Relaxed structures: CdSbO2Cl

Films of CdSbO2Cl with (110) faces were cut to different thicknesses. Each has the bulk's composition, and bare surfaces. Indices refer to the conventional cell of the ordered crystal (P21/m). The in-plane lattice was held at the bulk's, and all atoms relaxed.

CdSbO2Cl (P21/m), relaxed in HSE06:
{"group": "P2_1/m", "cell": {"a": 6.212, "b": 3.971, "c": 7.628, "beta": 103.52}, "sites": [["Cd", "2e", 0.1876, 0.75, 0.4323], ["Cl", "2e", 0.4488, 0.25, 0.6738], ["O", "2e", 0.0145, 0.25, 0.3438], ["O", "2e", 0.0404, 0.25, 0.9172], ["Sb", "2e", 0.1684, 0.75, 0.907]]}

CdSbO2Cl (P21/m), relaxed in r2SCAN+rVV10:
{"group": "P2_1/m", "cell": {"a": 6.077, "b": 3.97, "c": 7.582, "beta": 103.87}, "sites": [["Cd", "2e", 0.1845, 0.75, 0.4289], ["Cl", "2e", 0.443, 0.25, 0.6729], ["O", "2e", 0.013, 0.25, 0.3426], ["O", "2e", 0.0425, 0.25, 0.9166], ["Sb", "2e", 0.177, 0.75, 0.9102]]}

The (110) surface of CdSbO2Cl (P21/m), 6.6 Å film, relaxed in HSE06:
20
Lattice="7.6283 -0.0305 0 -1.4236 7.232 0 0 0 18.3222" pbc="T T F"
Cl 2.251 5.72 6.311
O 6.972 1.886 6.458
O 2.573 1.922 6.743
Sb 0.922 1.005 7.25
Cd 4.407 0.773 7.389
Sb 6.704 3.54 7.607
Cd 2.952 3.818 7.779
O 5.004 2.782 8.306
O 0.576 2.517 8.568
Cl 4.656 6.402 8.633
Cl 2.945 0.372 9.689
O -0.604 4.288 9.754
O 2.597 3.992 10.016
Cd 4.649 2.956 10.544
Sb 0.898 3.234 10.715
Cd 3.194 6.001 10.934
Sb -0.949 5.799 11.073
O 5.028 4.852 11.579
O 0.63 4.887 11.865
Cl 5.35 1.053 12.011

The (110) surface of CdSbO2Cl (P21/m), 6.6 Å film, relaxed in PBEsol:
20
Lattice="7.5332 0 0 -1.3775 7.1259 0 0 0 18.3222" pbc="T T F"
Cl 2.246 5.656 6.353
O 6.791 1.752 6.562
O 2.569 1.847 6.683
Cd 4.497 0.781 7.329
Sb 0.962 0.895 7.308
Sb 6.624 3.517 7.606
Cd 2.882 3.726 7.781
O 4.912 2.774 8.314
O 0.646 2.497 8.573
Cl 4.653 6.276 8.695
Cl 2.88 0.434 9.627
O -0.646 4.213 9.749
O 2.621 3.936 10.008
Cd 4.651 2.984 10.541
Sb 0.909 3.193 10.716
Sb -0.962 5.815 11.014
Cd 3.036 5.929 10.993
O 4.964 4.863 11.639
O 0.742 4.958 11.76
Cl 5.287 1.054 11.969

The (110) surface of CdSbO2Cl (P21/m), 6.6 Å film, relaxed in r2SCAN:
20
Lattice="7.6283 -0.0421 0 -1.4347 7.193 0 0 0 18.3222" pbc="T T F"
Cl 2.219 5.702 6.311
O 6.903 1.769 6.547
O 2.565 1.893 6.719
Cd 4.486 0.778 7.334
Sb 0.944 0.955 7.295
Sb 6.701 3.508 7.608
Cd 2.936 3.79 7.785
O 4.986 2.772 8.299
O 0.613 2.518 8.577
Cl 4.612 6.275 8.654
Cl 2.979 0.448 9.668
O -0.65 4.248 9.745
O 2.605 3.951 10.023
Cd 4.655 2.934 10.537
Sb 0.89 3.216 10.714
Sb -0.982 5.811 11.027
Cd 3.104 5.945 10.988
O 5.026 4.831 11.603
O 0.688 4.955 11.776
Cl 5.372 1.022 12.011

The (110) surface of CdSbO2Cl (P21/m), 6.6 Å film, relaxed in r2SCAN+rVV10:
20
Lattice="7.5821 -0.0373 0 -1.4218 7.1184 0 0 0 18.3222" pbc="T T F"
Cl 2.204 5.65 6.306
O 6.839 1.725 6.571
O 2.547 1.865 6.711
Cd 4.504 0.781 7.303
Sb 0.946 0.911 7.307
Sb 6.669 3.487 7.611
Cd 2.913 3.753 7.793
O 4.956 2.76 8.3
O 0.611 2.478 8.585
Cl 4.587 6.194 8.672
Cl 2.962 0.465 9.65
O -0.645 4.218 9.737
O 2.593 3.899 10.022
Cd 4.636 2.906 10.529
Sb 0.88 3.172 10.711
Sb -0.98 5.785 11.015
Cd 3.044 5.878 11.02
O 5.002 4.794 11.611
O 0.71 4.934 11.752
Cl 5.345 1.009 12.016

The (110) surface of CdSbO2Cl (P21/m), 9.9 Å film, relaxed in HSE06:
30
Lattice="7.6283 -0.0305 0 -1.4236 7.232 0 0 0 21.6291" pbc="T T F"
Cl 2.135 5.78 6.28
O 6.965 1.886 6.498
O 2.551 1.943 6.767
Sb 0.915 0.999 7.257
Cd 4.394 0.792 7.405
Sb 6.693 3.543 7.671
Cd 2.969 3.895 7.72
O 4.968 2.805 8.286
O 0.558 2.464 8.609
Cl 4.529 6.291 8.594
O -0.705 4.149 9.841
Cl 3.09 0.589 9.865
O 2.543 4.041 9.933
Sb 0.906 3.144 10.648
Cd 4.597 3.065 10.557
Sb -0.942 5.929 10.981
Cd 2.995 5.977 11.072
O 5.05 5.001 11.696
Cl 5.926 1.221 11.764
O 0.669 4.924 11.788
Cl 3.064 2.751 13.035
O -0.594 6.609 13.02
O 2.625 6.237 13.343
Cd 4.623 5.147 13.909
Sb 0.899 5.499 13.958
Cd 4.622 1.018 14.224
Sb 0.472 0.841 14.372
O 5.042 7.099 14.862
O 0.628 7.156 15.131
Cl 5.458 3.262 15.349

The (110) surface of CdSbO2Cl (P21/m), 9.9 Å film, relaxed in PBEsol:
30
Lattice="7.5332 0 0 -1.3775 7.1259 0 0 0 21.6291" pbc="T T F"
Cl 2.143 5.664 6.336
O 6.783 1.701 6.607
O 2.557 1.815 6.717
Sb 0.951 0.849 7.323
Cd 4.501 0.767 7.33
Sb 6.62 3.486 7.682
Cd 2.882 3.747 7.747
O 4.882 2.761 8.322
O 0.642 2.405 8.603
Cl 4.549 6.153 8.641
Cl 3.041 0.599 9.842
O -0.672 4.089 9.81
O 2.542 3.995 9.946
Cd 4.556 3.024 10.569
Sb 0.926 3.057 10.682
Sb -0.926 5.89 10.947
Cd 2.978 5.922 11.06
O 4.991 4.951 11.683
Cl 5.869 1.221 11.787
O 0.672 4.858 11.819
Cl 2.984 2.794 12.988
O -0.642 6.541 13.026
O 2.651 6.185 13.307
Cd 4.652 5.199 13.882
Sb 0.913 5.46 13.947
Sb 0.426 0.972 14.306
Cd 4.41 1.054 14.299
O 6.354 0.005 14.912
O 2.128 0.119 15.022
Cl 5.39 3.282 15.293

The (110) surface of CdSbO2Cl (P21/m), 9.9 Å film, relaxed in r2SCAN:
30
Lattice="7.6283 -0.0421 0 -1.4347 7.193 0 0 0 21.6291" pbc="T T F"
Cl 2.154 5.752 6.275
O 6.869 1.744 6.596
O 2.54 1.892 6.741
Cd 4.493 0.797 7.331
Sb 0.927 0.931 7.297
Sb 6.684 3.497 7.686
Cd 2.928 3.838 7.739
O 4.942 2.79 8.305
O 0.596 2.445 8.606
Cl 4.515 6.196 8.632
Cl 3.099 0.603 9.841
O -0.706 4.12 9.827
O 2.526 4.021 9.944
Cd 4.574 3.025 10.567
Sb 0.902 3.106 10.664
Sb -0.952 5.915 10.965
Cd 3.004 5.954 11.062
O 5.053 4.958 11.685
Cl 5.914 1.183 11.788
O 0.656 4.901 11.802
Cl 3.063 2.782 12.997
O -0.646 6.576 13.023
O 2.636 6.188 13.324
Cd 4.65 5.141 13.89
Sb 0.894 5.482 13.943
Sb 0.458 0.897 14.332
Cd 4.52 0.989 14.298
O 5.038 7.087 14.888
O 2.144 0.042 15.033
Cl 5.424 3.227 15.354

The (110) surface of CdSbO2Cl (P21/m), 9.9 Å film, relaxed in r2SCAN+rVV10:
30
Lattice="7.5821 -0.0373 0 -1.4218 7.1184 0 0 0 21.6291" pbc="T T F"
Cl 2.137 5.675 6.28
O 6.815 1.689 6.616
O 2.521 1.841 6.743
Cd 4.496 0.778 7.314
Sb 0.923 0.869 7.315
Sb 6.656 3.46 7.693
Cd 2.897 3.776 7.754
O 4.914 2.761 8.309
O 0.595 2.386 8.62
Cl 4.498 6.112 8.648
Cl 3.081 0.604 9.833
O -0.696 4.077 9.822
O 2.507 3.972 9.95
Cd 4.558 2.996 10.559
Sb 0.895 3.05 10.675
Sb -0.939 5.879 10.954
Cd 2.98 5.895 11.07
O 5.031 4.919 11.679
Cl 5.879 1.168 11.796
O 0.652 4.851 11.807
Cl 3.04 2.779 12.981
O -0.639 6.542 13.009
O 2.624 6.13 13.32
Cd 4.641 5.115 13.875
Sb 0.881 5.431 13.936
Sb 0.454 0.941 14.314
Cd 4.463 0.995 14.315
O 5.016 7.05 14.887
O 2.145 0.083 15.013
Cl 5.4 3.216 15.349

The (110) surface of CdSbO2Cl (P21/m), 13.2 Å film, relaxed in HSE06:
40
Lattice="7.6283 -0.0305 0 -1.4236 7.232 0 0 0 24.9359" pbc="T T F"
Cl 2.141 5.838 6.264
O 6.98 1.985 6.459
O 2.546 2.014 6.754
Sb 0.908 1.065 7.215
Cd 4.376 0.846 7.397
Sb 6.694 3.604 7.675
Cd 2.983 3.959 7.711
O 4.971 2.853 8.273
O 0.534 2.493 8.608
Cl 4.537 6.356 8.58
Cl 3.046 0.622 9.821
O 2.542 4.062 9.918
O -0.703 4.182 9.868
Cd 4.598 3.083 10.551
Sb 0.909 3.157 10.627
Sb -0.97 5.941 11.05
Cd 2.998 6.037 11.027
O 4.995 5.013 11.672
Cl 5.868 1.225 11.763
O 0.693 4.933 11.787
O -0.739 6.408 13.149
Cl 3.139 2.853 13.172
O 2.588 6.297 13.264
Cd 4.585 5.273 13.909
Sb 0.925 5.4 13.886
Sb 0.469 0.952 14.308
Cd 4.409 0.995 14.385
O 6.464 0.016 15.018
Cl 5.961 3.457 15.115
O 0.658 7.159 15.068
O 0.845 1.616 16.328
Cl 3.046 4.954 16.356
O 4.036 1.225 16.663
Cd 6.024 0.119 17.225
Sb 2.313 0.474 17.261
Cd 4.63 3.232 17.539
Sb 0.471 3.044 17.721
O 6.461 2.064 18.182
O 2.027 2.094 18.477
Cl 5.442 5.472 18.672

The (110) surface of CdSbO2Cl (P21/m), 13.2 Å film, relaxed in PBEsol:
40
Lattice="7.5332 0 0 -1.3775 7.1259 0 0 0 24.9359" pbc="T T F"
Cl 2.154 5.662 6.338
O 6.786 1.719 6.603
O 2.556 1.82 6.706
Cd 4.5 0.766 7.329
Sb 0.952 0.85 7.305
Sb 6.621 3.491 7.696
Cd 2.885 3.743 7.749
O 4.88 2.759 8.315
O 0.647 2.399 8.603
Cl 4.562 6.164 8.651
Cl 3.015 0.586 9.805
O -0.686 4.049 9.842
O 2.553 3.965 9.955
Cd 4.575 3.022 10.565
Sb 0.931 3.016 10.672
Sb -0.935 5.86 11.024
Cd 2.972 5.929 11.027
O 4.956 4.937 11.702
Cl 5.834 1.195 11.784
O 0.685 4.794 11.812
O -0.685 6.389 13.124
Cl 3.077 2.862 13.151
O 2.577 6.246 13.234
Sb 0.935 5.323 13.912
Cd 4.561 5.254 13.909
Sb 0.446 1.041 14.264
Cd 4.336 1.035 14.371
O 6.358 0.092 14.981
O 2.064 0.008 15.094
Cl 5.896 3.471 15.131
O 0.731 1.658 16.333
Cl 2.971 5.019 16.285
O 4.03 1.298 16.621
Cd 6.026 0.314 17.187
Sb 2.29 0.566 17.24
Sb 0.426 3.207 17.631
Cd 4.411 3.291 17.607
O 6.354 2.237 18.23
O 2.125 2.338 18.333
Cl 5.379 5.521 18.597

The (110) surface of CdSbO2Cl (P21/m), 13.2 Å film, relaxed in r2SCAN:
40
Lattice="7.6283 -0.0421 0 -1.4347 7.193 0 0 0 24.9359" pbc="T T F"
Cl 2.15 5.779 6.274
O 6.866 1.803 6.575
O 2.527 1.93 6.73
Cd 4.469 0.825 7.334
Sb 0.911 0.966 7.267
Sb 6.675 3.533 7.696
Cd 2.926 3.868 7.736
O 4.932 2.816 8.297
O 0.577 2.46 8.606
Cl 4.517 6.239 8.632
Cl 3.065 0.622 9.806
O 2.525 4.017 9.944
O -0.726 4.117 9.857
Cd 4.575 3.039 10.565
Sb 0.898 3.092 10.65
Sb -0.976 5.907 11.041
Cd 2.988 5.986 11.026
O 4.999 4.965 11.689
Cl 5.868 1.184 11.79
O 0.666 4.87 11.796
Cl 3.132 2.857 13.146
O -0.729 6.406 13.14
O 2.567 6.269 13.247
Cd 4.578 5.248 13.91
Sb 0.914 5.369 13.895
Sb 0.474 0.991 14.286
Cd 4.426 1.002 14.371
O 6.475 0.024 14.992
Cl 5.935 3.419 15.13
O 0.663 7.159 15.079
O 0.795 1.623 16.33
Cl 3.049 4.995 16.304
O 4.068 1.225 16.639
Cd 6.074 0.173 17.2
Sb 2.325 0.509 17.24
Cd 4.531 3.217 17.602
Sb 0.461 3.117 17.669
O 6.474 2.111 18.206
O 2.134 2.238 18.36
Cl 5.416 5.455 18.662

The (110) surface of CdSbO2Cl (P21/m), 13.2 Å film, relaxed in r2SCAN+rVV10:
40
Lattice="7.5821 -0.0373 0 -1.4218 7.1184 0 0 0 24.9359" pbc="T T F"
Cl 2.14 5.687 6.288
O 6.806 1.719 6.615
O 2.512 1.858 6.736
Cd 4.49 0.792 7.314
Sb 0.913 0.884 7.299
Sb 6.648 3.477 7.713
Cd 2.893 3.785 7.759
O 4.903 2.771 8.31
O 0.587 2.389 8.624
Cl 4.503 6.136 8.66
Cl 3.051 0.609 9.809
O -0.716 4.053 9.858
O 2.507 3.953 9.959
Cd 4.557 2.996 10.565
Sb 0.893 3.018 10.671
Sb -0.959 5.853 11.035
Cd 2.963 5.909 11.038
O 4.98 4.912 11.692
Cl 5.844 1.16 11.805
O 0.659 4.796 11.808
Cl 3.105 2.845 13.131
O -0.715 6.364 13.128
O 2.547 6.211 13.244
Cd 4.563 5.214 13.898
Sb 0.904 5.308 13.901
Sb 0.474 1.024 14.265
Cd 4.391 1.008 14.371
O 6.441 0.052 14.977
Cl 5.897 3.396 15.127
O 0.66 7.107 15.078
O 0.78 1.653 16.312
Cl 3.024 4.987 16.276
O 4.045 1.234 16.625
Cd 6.056 0.219 17.177
Sb 2.301 0.528 17.222
Sb 0.453 3.158 17.637
Cd 4.459 3.212 17.622
O 6.437 2.146 18.2
O 2.142 2.286 18.321
Cl 5.386 5.436 18.648
